Relaxed point defects in Ti3GeN (Cmcm)

Each is one defect in a periodic cell, named by the atoms that it adds and removes. Nearby atoms may have rearranged, and its site needn't be the most stable one. Unless it was free, the lattice is the bulk crystal's, which may come from another functional.

One interstitial H atom (Ge4HN4Ti12), relaxed in r2SCAN with the lattice free:
21
Lattice="-1.589 -5.2508 0 -6.3548 -0.0003 0 15.8871 0.0008 -8.0478" pbc="T T T"
N 9.509 -0.032 -7.988
N 12.689 -0.034 -7.987
Ti 11.1 -1.371 -7.602
Ti 14.275 -1.376 -7.589
Ti 4.744 -4.76 -5.978
Ti 7.921 -4.76 -5.979
Ge 6.333 -2.703 -5.972
Ge 9.51 -2.702 -5.985
Ti 4.742 -1.376 -4.368
Ti 7.923 -1.371 -4.355
N 3.157 -0.035 -3.969
N 6.332 -0.032 -3.968
Ti -0.023 -3.951 -3.576
Ti 3.157 -3.93 -3.587
H -3.2 -4.846 -1.954
Ge -1.592 -2.588 -1.954
Ge 1.55 -2.609 -1.954
Ti 0.002 -0.57 -1.954
Ti 3.131 -0.583 -1.954
Ti -6.378 -3.952 -0.333
Ti -3.198 -3.931 -0.322

One Ti vacancy (Ge12N12Ti35), relaxed in r2SCAN:
59
Lattice="-9.5193 0 0 0 -10.4423 0 4.7597 5.2212 8.0666" pbc="T T T"
N -4.76 -5.226 0.03
N -6.367 0.008 0.016
N -3.152 0.008 0.016
Ti -6.368 -6.553 0.419
Ti -3.151 -6.553 0.419
Ti 0 -6.516 0.37
Ti -7.989 -1.306 0.377
Ti -4.76 -1.309 0.383
Ti -1.53 -1.306 0.377
Ge -8.076 -7.98 2.017
Ge -1.443 -7.98 2.017
Ge -4.76 -7.885 2.017
Ti -7.937 -4.71 2.017
Ti -4.76 -4.696 2.017
Ti -1.582 -4.71 2.017
Ge 0 -2.669 2.017
Ge -6.36 -2.616 2.017
Ge -3.159 -2.616 2.017
Ti -6.345 0.521 2.017
Ti -3.174 0.521 2.017
Ti -6.368 -6.553 3.614
Ti -3.151 -6.553 3.614
Ti 0 -6.516 3.663
Ti -4.76 -1.309 3.651
Ti -1.53 -1.306 3.657
Ti 1.53 -1.306 3.657
N -4.76 -5.226 4.003
N -1.587 -5.217 4.035
N 1.587 -5.217 4.035
N -6.367 0.008 4.017
N -3.152 0.008 4.017
N 0 -0.027 4.125
Ti -6.34 -3.894 4.402
Ti -3.18 -3.894 4.402
Ti 0 -3.883 4.43
Ti -4.76 1.328 4.413
Ti -1.533 1.299 4.421
Ti 1.533 1.299 4.421
Ti -4.76 -5.779 5.978
Ge -4.76 -2.55 6.041
Ti -3.159 -0.488 6.04
Ti 3.159 -0.488 6.04
Ge -3.147 2.636 6.038
Ge 3.147 2.636 6.038
Ti -1.601 -5.71 6.06
Ti 1.601 -5.71 6.06
Ge -1.613 -2.585 6.062
Ge 1.613 -2.585 6.062
Ti 0 -0.558 6.122
Ge 0 2.671 6.059
Ti -3.226 -3.923 7.679
Ti 0 -3.893 7.687
Ti 3.226 -3.923 7.679
Ti -4.76 1.339 7.67
Ti -1.58 1.328 7.698
Ti 1.58 1.328 7.698
N -4.76 -5.248 7.974
N -3.172 0.004 8.065
N 3.172 0.004 8.065

One N vacancy (Ge12N11Ti36), relaxed in r2SCAN:
59
Lattice="-9.5193 0 0 0 -10.4423 0 4.7597 5.2212 8.0666" pbc="T T T"
N -7.935 -5.221 0
N -4.76 -5.221 0
N -1.585 -5.221 0
N -6.305 0 0
N -3.214 0 0
Ti -6.354 -6.56 0.369
Ti -3.166 -6.56 0.369
Ti 0 -6.56 0.39
Ti -7.82 -1.356 0.373
Ti -1.7 -1.356 0.373
Ti -4.76 -1.333 0.382
Ti 0 0.472 1.944
Ge -7.933 -7.868 2.027
Ge -4.76 -7.853 2.024
Ge -1.586 -7.868 2.027
Ti -7.945 -4.698 2.017
Ti -4.76 -4.743 2.023
Ti -1.574 -4.698 2.017
Ge -6.328 -2.666 2.027
Ge -3.191 -2.666 2.027
Ge 0 -2.583 1.965
Ti -6.341 0.508 2.017
Ti -3.179 0.508 2.017
Ti 0 -6.541 3.645
Ti -6.34 -6.537 3.677
Ti -3.179 -6.537 3.677
Ti -4.76 -1.336 3.666
Ti -1.594 -1.341 3.658
Ti 1.594 -1.341 3.658
N -1.587 -5.215 4.038
N 1.587 -5.215 4.038
N -6.346 -0.007 4.029
N -3.173 -0.007 4.029
N 0 -0.004 3.988
N -4.76 -5.217 4.079
Ti -6.354 -3.88 4.409
Ti -3.166 -3.88 4.409
Ti 0 -3.885 4.401
Ti -4.76 1.319 4.422
Ti -1.58 1.316 4.39
Ti 1.58 1.316 4.39
Ti -1.581 -5.73 6.049
Ti 1.581 -5.73 6.049
Ge -1.569 -2.555 6.04
Ge 1.569 -2.555 6.04
Ti -3.185 -0.523 6.05
Ti 0 -0.478 6.043
Ti 3.185 -0.523 6.05
Ge -3.173 2.647 6.04
Ge 0 2.632 6.042
Ge 3.173 2.647 6.04
Ti -4.76 -5.693 6.123
Ge -4.76 -2.638 6.102
Ti -3.06 -3.865 7.693
Ti 0 -3.888 7.685
Ti 3.06 -3.865 7.693
Ti -4.76 1.338 7.677
Ti -1.594 1.338 7.697
Ti 1.594 1.338 7.697
